Relaxed crystal structures

Ac2Hf2O7 (Fd-3m), relaxed in HSE06:
{"group": "Fd-3m", "origin": 2, "cell": {"a": 10.953}, "sites": [["Ac", "16c", 0, 0, 0], ["Hf", "16d", 0.5, 0.5, 0.5], ["O", "8a", 0.125, 0.125, 0.125], ["O", "48f", 0.4239, 0.125, 0.125]]}

La2Hf2O7 (P21), relaxed in HSE06:
{"group": "P2_1", "cell": {"a": 8.021, "b": 5.719, "c": 13.826, "beta": 98.36}, "sites": [["La", "2a", 0.2817, 0.2523, 0.121], ["La", "2a", 0.7724, 0.2647, 0.094], ["La", "2a", 0.358, 0.75, 0.4046], ["La", "2a", 0.8582, 0.8126, 0.4325], ["Hf", "2a", 0.0289, 0.7632, 0.1132], ["Hf", "2a", 0.5272, 0.7637, 0.1153], ["Hf", "2a", 0.0768, 0.262, 0.3167], ["Hf", "2a", 0.5837, 0.2687, 0.3197], ["O", "2a", 0.7753, 0.8415, 0.1039], ["O", "2a", 0.271, 0.6722, 0.0842], ["O", "2a", 0.0512, 0.0422, 0.0156], ["O", "2a", 0.4581, 0.0429, 0.0174], ["O", "2a", 0.117, 0.9853, 0.219], ["O", "2a", 0.4922, 0.9808, 0.2227], ["O", "2a", 0.0149, 0.4513, 0.1821], ["O", "2a", 0.5722, 0.4441, 0.1794], ["O", "2a", 0.0857, 0.5307, 0.4147], ["O", "2a", 0.6233, 0.5647, 0.3935], ["O", "2a", 0.129, 0.0388, 0.4282], ["O", "2a", 0.5912, 0.0576, 0.4393], ["O", "2a", 0.3254, 0.3627, 0.3019], ["O", "2a", 0.8252, 0.1755, 0.3026]]}

Lu2Hf2O7 (Cm), relaxed in HSE06:
{"group": "Cm", "cell": {"a": 10.286, "b": 7.371, "c": 8.78, "beta": 124.97}, "sites": [["Hf", "2a", 0, 0, 0], ["Lu", "2a", 0.5189, 0, 0.009], ["Hf", "2a", 0.266, 0, 0.5391], ["Lu", "2a", 0.7371, 0, 0.4717], ["Lu", "4b", 0.3924, 0.2641, 0.2512], ["Hf", "4b", 0.6088, 0.2657, 0.747], ["O", "2a", 0.058, 0, 0.2694], ["O", "2a", 0.9779, 0, 0.7339], ["O", "2a", 0.4794, 0, 0.226], ["O", "2a", 0.529, 0, 0.7653], ["O", "2a", 0.7676, 0, 0.251], ["O", "2a", 0.248, 0, 0.7658], ["O", "4b", 0.1333, 0.2184, 0.0201], ["O", "4b", 0.8389, 0.1925, 0.9486], ["O", "4b", 0.3646, 0.2142, 0.4869], ["O", "4b", 0.6386, 0.2379, 0.5355]]}

Lu2Hf2O7 (C2/m), relaxed in HSE06:
{"group": "C2/m", "cell": {"a": 10.363, "b": 7.4, "c": 8.725, "beta": 125.98}, "sites": [["Lu", "2a", 0, 0, 0], ["Lu", "2b", 0, 0.5, 0], ["Lu", "4i", 0.2629, 0, 0.5307], ["Hf", "8j", 0.387, 0.2684, 0.2493], ["O", "4i", 0.0223, 0, 0.2711], ["O", "4i", 0.4632, 0, 0.2288], ["O", "4i", 0.7618, 0, 0.2389], ["O", "8j", 0.1482, 0.2198, 0.0319], ["O", "8j", 0.3628, 0.2257, 0.4672]]}
